Relaxed structures: R-3m KLaTe2(0001) on P21 Te2O5(100)

2 cells of KLaTe2(0001) on 1 of Te2O5(100), with [11-20] along [010]; the film is strained by −0.2% and −2.8% in the plane and +1.4% along its normal. The learned potential PET-MAD placed the film on the substrate, for up to three pairs of terminations. DFT then relaxed up to 6 Å on each side of the interface, with the rest of the substrate held and the rest of the film rigid, and the same atoms of each slab alone.

The interface (6 K, 6 La, 40 O and 28 Te atoms), relaxed in r2SCAN+rVV10:
80
Lattice="4.6808 0 0 0 7.9026 0 0 0 60.48" pbc="T T F"
O 2.295 4.751 6.594
O 0.811 2.86 7.856
Te 1.845 4.409 8.285
O 2.746 6.081 8.827
Te 4.62 1.364 8.89
O 1.593 0.471 8.995
O 3.033 3.404 9.42
O 0.617 5 9.701
O 3.911 0.094 10.419
Te 2.284 7.048 10.417
O 0.459 2.379 10.467
Te 4.17 3.946 10.977
O 3.298 5.524 11.438
O 3.079 2.778 12.064
O 0.756 4.254 12.385
O 0.985 1.481 13.063
Te 1.836 3.074 13.502
O 2.779 4.661 14.003
Te 0.009 7.883 14.087
O 1.652 6.994 14.172
O 3.064 2.071 14.643
O 0.724 3.552 15.032
O 3.993 6.532 15.503
Te 2.35 5.642 15.589
O 0.438 0.962 15.672
Te 4.176 2.549 16.174
O 3.325 4.142 16.613
O 3.051 1.407 17.239
O 0.71 2.811 17.62
O 0.985 0.075 18.246
Te 1.836 1.668 18.685
O 2.779 3.255 19.187
Te 0.009 6.478 19.27
O 1.652 5.588 19.356
O 3.064 0.666 19.827
O 0.724 2.146 20.216
O 3.993 5.126 20.687
Te 2.35 4.237 20.772
O 0.438 7.459 20.856
Te 4.176 1.143 21.357
O 3.325 2.736 21.796
O 3.073 7.882 22.468
O 0.707 1.421 22.826
O 0.912 6.586 23.478
Te 1.826 0.266 23.884
O 2.79 1.842 24.435
O 1.591 4.151 24.503
Te 4.634 5.066 24.488
O 2.954 7.122 25.166
O 0.692 0.805 25.475
O 3.942 3.717 25.921
Te 2.28 2.856 25.987
O 0.39 6.017 26.098
Te 4.191 7.706 26.578
O 3.09 1.294 27.063
O 0.02 7.458 28.297
K 2.3 0.109 29.684
Te 2.28 2.77 31.944
Te 4.624 6.696 31.966
La 4.621 1.478 33.724
La 2.282 5.405 33.731
Te 2.281 0.171 35.578
Te 4.621 4.123 35.578
K 2.28 2.794 37.863
K 4.62 6.746 37.863
Te 4.62 1.466 40.149
Te 2.279 5.417 40.149
La 2.281 0.161 41.962
La 4.621 4.112 41.962
Te 2.281 2.806 43.777
Te 4.621 6.757 43.777
K 4.62 1.477 46.062
K 2.28 5.429 46.062
Te 2.279 0.149 48.348
Te 4.62 4.1 48.348
La 2.28 2.825 50.147
La 4.62 6.736 50.149
Te 2.283 5.426 51.947
Te 4.622 1.533 51.971
K 2.284 0.192 53.888

The strained slab of R-3m KLaTe2(0001) alone (6 K, 6 La and 12 Te atoms), relaxed in r2SCAN+rVV10:
24
Lattice="4.6808 0 0 0 7.9026 0 0 0 38.4" pbc="T T F"
K 2.267 0.108 7.281
Te 2.267 2.785 9.193
Te 4.607 6.664 9.178
La 4.607 1.471 10.992
La 2.267 5.388 11.018
Te 2.267 0.158 12.817
Te 4.607 4.109 12.817
K 2.266 2.781 15.102
K 4.606 6.732 15.102
Te 4.606 1.452 17.388
Te 2.265 5.404 17.388
La 2.267 0.147 19.201
La 4.607 4.099 19.201
Te 2.267 2.792 21.016
Te 4.607 6.743 21.016
K 4.606 1.464 23.301
K 2.266 5.415 23.301
Te 2.265 0.135 25.588
Te 4.606 4.087 25.588
La 2.266 2.811 27.386
La 4.606 6.722 27.388
Te 4.608 1.52 29.211
Te 2.268 5.412 29.187
K 2.27 0.178 31.127

The interface (6 K, 6 La, 40 O and 28 Te atoms), relaxed in r2SCAN+rVV10:
80
Lattice="4.6808 0 0 0 7.9026 0 0 0 60.48" pbc="T T F"
O 1.704 5.208 6.613
O 0.927 2.917 7.804
Te 1.797 4.562 8.271
Te 0.091 1.402 8.826
O 2.829 6.149 8.828
O 1.78 0.601 8.992
O 3.09 3.527 9.295
O 0.649 5.089 9.733
O 4.097 0.105 10.366
O 0.486 2.457 10.407
Te 2.425 7.148 10.41
Te 4.166 3.996 10.925
O 3.304 5.565 11.437
O 3.054 2.798 11.966
O 0.733 4.26 12.358
O 0.985 1.481 12.999
Te 1.836 3.074 13.438
O 2.779 4.661 13.939
Te 0.009 7.883 14.023
O 1.652 6.994 14.108
O 3.064 2.071 14.579
O 0.724 3.552 14.968
O 3.993 6.532 15.439
Te 2.35 5.642 15.525
O 0.438 0.962 15.608
Te 4.176 2.549 16.11
O 3.325 4.142 16.549
O 3.051 1.407 17.175
O 0.71 2.811 17.556
O 0.985 0.075 18.182
Te 1.836 1.668 18.621
O 2.779 3.255 19.123
Te 0.009 6.478 19.206
O 1.652 5.588 19.292
O 3.064 0.666 19.763
O 0.724 2.146 20.152
O 3.993 5.126 20.623
Te 2.35 4.237 20.708
O 0.438 7.459 20.792
Te 4.176 1.143 21.293
O 3.325 2.736 21.732
O 3.07 7.882 22.399
O 0.708 1.419 22.761
O 0.91 6.586 23.414
Te 1.826 0.263 23.819
O 2.788 1.84 24.367
O 1.59 4.149 24.44
Te 4.633 5.065 24.424
O 2.959 7.124 25.094
O 0.692 0.804 25.405
Te 2.28 2.851 25.921
O 3.941 3.715 25.856
O 0.392 6.015 26.035
Te 4.198 7.706 26.516
O 3.094 1.291 26.998
O 0.078 7.494 28.222
K 2.34 0.116 29.625
Te 4.671 1.41 31.904
Te 2.328 5.332 31.895
La 2.329 2.694 33.677
La 4.668 6.624 33.667
Te 2.328 0.026 35.525
Te 4.668 3.977 35.525
K 4.668 1.355 37.81
K 2.327 5.306 37.81
Te 2.326 2.683 40.096
Te 4.667 6.634 40.096
La 2.328 0.037 41.909
La 4.668 3.988 41.909
Te 4.668 1.343 43.724
Te 2.328 5.294 43.724
K 2.327 2.672 46.009
K 4.668 6.623 46.009
Te 2.326 0.049 48.295
Te 4.667 4 48.295
La 4.668 1.364 50.096
La 2.328 5.275 50.094
Te 2.33 2.675 51.894
Te 4.669 6.567 51.919
K 2.331 0.006 53.835
